Relaxed structures from a DFT study of interstitial O in amorphous In-Ga-Zn oxide (In:Ga:Zn = 2:1:2)

They can include metastable forms and reference structures, such as a clean host or a free molecule. Learned potentials proposed many of the starting structures, and made any amorphous part.

A periodic cell (Ga14In28O92Zn28, charge -2), relaxed in r2SCAN:
162
Lattice="12.6937 0 0 0 12.6937 0 0 0 12.6937" pbc="T T T"
Zn 12.251 4.314 0.005
O 7.497 5.681 0.008
O 10.122 0.257 0.223
In 10.553 9.154 0.204
Zn 6.956 9.959 0.432
Ga 5.715 6.528 0.467
O 6.924 8.102 0.465
O 8.902 10.484 0.58
O 0.437 12.594 0.582
O 3.879 6.663 0.932
O 2.837 1.787 1.196
In 2.742 4.857 1.204
In 1.106 10.636 1.224
Ga 4.666 2.118 1.348
O 2.543 9.095 1.281
In 11.609 1.188 1.449
O 5.87 11.281 1.386
O 4.651 3.944 1.517
Ga 9.18 11.988 1.603
In 8.144 2.804 1.704
O 11.862 5.031 1.734
In 12.24 7.191 1.684
O 10.084 7.703 1.76
O 12.018 9.704 1.792
In 8.218 6.794 1.872
O 7.98 0.72 2.073
O 1.558 6.517 2.112
In 4.045 10.645 2.191
O 10.159 2.631 2.35
O 6.216 6.251 2.299
Ga 2.97 7.738 2.637
O 5.203 1.066 2.745
O 2.25 11.531 2.794
O 10.628 12.235 2.795
Ga 6.513 12.331 2.847
O 2.146 3.828 2.986
Ga 10.685 4.294 2.962
O 4.525 8.824 2.967
O 0.023 1.561 3.147
In 2.021 1.714 3.08
O 7.093 3.584 3.205
O 9.251 5.434 3.237
O 8.093 11.307 3.233
In 5.246 4.69 3.463
Zn 11.374 10.498 3.478
In 0.879 5.275 3.714
O 7.847 8.088 3.712
O 3.775 6.356 3.838
O 12.137 6.976 3.792
Zn 10.159 7.269 3.91
In 5.829 7.606 3.981
O 5.182 11.523 4.032
In 9.237 0.506 4.096
O 1.935 8.513 4.271
O 11.856 4.145 4.462
Zn 1.868 10.605 4.473
O 10.389 9.128 4.564
In 8.489 9.855 4.65
Zn 11.992 2.162 4.819
In 4.794 0.853 4.856
O 7.24 0.888 4.869
O 4.99 3.037 4.892
O 2.719 1.136 4.955
Zn 6.989 2.837 4.96
Zn 12.66 8.512 4.964
O 12.636 10.615 4.996
O 10.089 2.044 5.148
Zn 8.188 5.481 5.097
O 6.303 5.832 5.1
O 9.879 6.206 5.694
In 2.996 7.258 5.678
O 9.582 11.87 5.719
O 1.223 5.617 5.754
O 4.936 8.298 5.867
In 5.005 10.441 5.912
O 2.995 10.863 6.002
O 0.026 0.989 6.205
O 7.144 10.36 6.165
O 7.982 3.811 6.315
In 11.813 5.444 6.254
Ga 1.772 1.398 6.54
Zn 4.269 3.72 6.539
O 11.98 7.603 6.572
In 11.605 11.837 6.573
In 7.588 12.466 6.627
Ga 9.532 2.853 6.656
O 5.375 12.513 6.665
O 3.718 5.569 6.811
Zn 5.839 6.806 6.937
O 2.26 3.132 7.083
In 9.964 7.735 7.124
O 7.801 7.612 7.19
Zn 1.91 10.136 7.349
O 10.887 3.86 7.368
Ga 2.038 4.979 7.429
O 2.044 8.181 7.375
O 5.218 2.542 7.745
O 8.55 1.678 7.777
O 9.816 9.578 7.987
O 0.204 10.845 7.965
O 2.482 0.691 8.124
Zn 4.475 0.742 8.125
Zn 0.352 7.641 8.158
In 7.731 9.513 8.161
In 7.004 3.396 8.342
O 6.337 5.411 8.252
O 0.537 5.666 8.329
O 8.012 11.795 8.532
O 10.877 12.314 8.532
O 4.59 7.473 8.777
Zn 8.021 6.338 8.858
O 10.107 6.443 8.917
Ga 9.438 0.565 9.028
O 5.92 10.242 8.973
Zn 2.913 8.325 9.139
Zn 1.376 12.007 9.064
Zn 2.347 2.62 9.177
Zn 11.191 10.306 9.174
O 2.907 4.639 9.281
O 2.607 10.362 9.284
In 10.574 4.296 9.387
O 8.459 4.346 9.613
In 4.752 5.488 9.626
O 0.569 3.238 9.738
O 12.104 8.381 9.665
O 5.431 0.49 9.829
Ga 6.636 11.793 9.795
O 7.5 8.001 9.863
O 10.561 2.167 9.976
In 5.555 8.566 10.28
O 5.875 3.588 10.386
In 1.186 5.282 10.383
Ga 11 7.11 10.526
O 0.614 0.39 10.571
O 8.522 0.455 10.61
Ga 12.309 1.985 10.597
O 2.085 7.348 10.707
O 3.206 1.987 10.821
Ga 5.043 2.019 10.86
O 11.655 5.34 10.912
Zn 3.021 10.627 11.139
Zn 0.683 8.661 11.16
O 10.801 10.644 11.157
O 5.314 6.559 11.315
Zn 7.487 4.241 11.387
O 9.694 7.874 11.502
O 6.87 11.186 11.522
Zn 9.085 11.565 11.544
Zn 7.929 7.277 11.608
Zn 12.274 11.746 11.646
Zn 9.543 1.732 11.704
O 4.32 9.314 11.695
O 1.084 10.405 11.785
In 2.118 0.804 12.203
O 1.457 4.651 12.334
Zn 3.156 7.914 12.344
O 12.014 2.413 12.399
O 12.183 7.764 12.392
Zn 5.41 12.238 12.395
O 8.542 3.095 12.471
O 3.481 11.938 12.482
O 5.579 1.508 12.564

A periodic cell (Ga14In28O92Zn28, charge -2), relaxed in HSE06:
162
Lattice="12.6937 0 0 0 12.6937 0 0 0 12.6937" pbc="T T T"
O 7.514 5.698 0.007
O 10.118 0.283 0.236
In 10.562 9.154 0.206
Zn 6.979 9.975 0.434
Ga 5.726 6.537 0.457
O 6.925 8.113 0.469
O 8.926 10.499 0.593
O 0.445 12.583 0.588
O 3.891 6.654 0.926
O 2.837 1.747 1.231
In 2.74 4.885 1.212
In 1.111 10.618 1.223
O 2.554 9.084 1.282
In 11.62 1.192 1.438
Ga 4.655 2.109 1.365
O 5.861 11.273 1.4
O 4.615 3.927 1.556
Ga 9.192 12.004 1.613
In 8.163 2.784 1.728
O 11.854 5.062 1.711
In 12.232 7.197 1.685
O 10.072 7.711 1.754
O 12.017 9.718 1.791
In 8.214 6.8 1.87
O 7.993 0.715 2.102
O 1.554 6.53 2.122
In 4.049 10.626 2.198
O 10.18 2.664 2.31
O 6.22 6.243 2.287
Ga 2.963 7.741 2.651
O 5.231 1.071 2.756
O 2.255 11.471 2.789
O 10.62 12.246 2.811
Ga 10.691 4.318 2.936
Ga 6.515 12.327 2.853
O 2.098 3.861 2.964
O 4.516 8.82 2.986
O 0.018 1.558 3.136
In 1.999 1.778 3.091
O 7.11 3.585 3.21
O 9.254 5.448 3.222
O 8.09 11.305 3.249
In 5.266 4.685 3.458
Zn 11.362 10.497 3.483
In 0.869 5.308 3.723
O 7.814 8.085 3.698
O 3.781 6.353 3.839
O 12.128 6.992 3.782
Zn 10.152 7.282 3.906
In 5.812 7.585 3.968
O 5.177 11.525 4.028
In 9.234 0.476 4.126
O 1.935 8.485 4.29
O 11.847 4.16 4.44
Zn 1.857 10.586 4.477
O 10.35 9.141 4.559
In 8.451 9.832 4.634
In 4.778 0.849 4.842
Zn 11.969 2.165 4.797
O 7.247 0.875 4.881
O 2.713 1.158 4.938
O 4.984 3.033 4.88
Zn 6.978 2.82 4.961
Zn 12.659 8.504 4.981
O 12.625 10.599 5.003
O 10.07 2.049 5.132
Zn 8.191 5.457 5.069
O 6.303 5.829 5.086
O 9.864 6.219 5.689
In 3.013 7.264 5.686
O 1.184 5.604 5.759
O 9.591 11.884 5.75
O 4.942 8.298 5.856
In 4.999 10.437 5.88
O 2.999 10.836 5.996
O 0.03 0.997 6.187
In 11.784 5.44 6.231
O 7.135 10.352 6.161
O 7.979 3.806 6.307
Ga 1.773 1.409 6.533
Zn 4.265 3.715 6.534
Ga 9.527 2.853 6.647
O 11.956 7.585 6.576
In 11.617 11.853 6.575
In 7.571 12.445 6.617
O 5.364 12.509 6.639
O 3.692 5.567 6.793
Zn 5.862 6.805 6.922
O 2.261 3.136 7.076
In 9.952 7.725 7.134
O 7.798 7.622 7.199
O 10.869 3.877 7.364
Ga 2.027 4.975 7.422
O 2.041 8.175 7.376
Zn 1.917 10.131 7.363
O 5.24 2.544 7.73
O 8.56 1.698 7.786
O 9.799 9.555 8.01
O 0.209 10.869 7.957
O 2.493 0.703 8.107
Zn 4.497 0.745 8.118
Zn 0.349 7.617 8.148
O 6.328 5.405 8.248
In 7.729 9.511 8.165
In 7.006 3.403 8.342
O 0.556 5.661 8.347
O 8.001 11.813 8.515
O 10.874 12.316 8.521
O 4.59 7.468 8.784
Zn 8.009 6.335 8.861
O 10.097 6.436 8.911
Ga 9.428 0.552 9.002
O 5.96 10.236 9.012
Zn 2.911 8.318 9.143
Zn 1.389 12.025 9.059
Zn 2.356 2.621 9.186
Zn 11.188 10.309 9.167
O 2.924 4.639 9.281
O 2.606 10.369 9.281
In 10.56 4.297 9.385
O 8.452 4.347 9.615
In 4.757 5.487 9.624
O 12.102 8.371 9.658
O 5.449 0.496 9.827
O 0.589 3.239 9.753
Ga 6.657 11.803 9.815
O 7.5 7.988 9.871
O 10.577 2.193 9.999
In 5.563 8.544 10.274
O 5.869 3.579 10.381
In 1.203 5.277 10.379
Ga 10.994 7.107 10.506
O 0.626 0.4 10.579
O 8.547 0.437 10.594
Ga 12.322 1.997 10.613
O 2.08 7.348 10.709
O 3.207 1.972 10.833
Ga 5.041 2.014 10.865
O 11.655 5.344 10.891
Zn 3.026 10.609 11.141
Zn 0.667 8.649 11.158
O 10.824 10.645 11.165
O 5.328 6.541 11.309
Zn 7.474 4.241 11.398
O 9.714 7.884 11.499
O 6.883 11.214 11.543
Zn 7.947 7.299 11.621
Zn 9.124 11.577 11.561
Zn 12.309 11.737 11.644
Zn 9.522 1.742 11.689
O 4.324 9.29 11.67
O 1.098 10.387 11.796
In 2.126 0.795 12.22
O 1.475 4.682 12.333
Zn 3.159 7.907 12.347
O 12.059 2.418 12.414
O 12.184 7.776 12.415
Zn 5.408 12.241 12.411
O 8.469 3.049 12.484
O 3.483 11.938 12.461
O 5.553 1.511 12.574
Zn 12.271 4.326 12.689
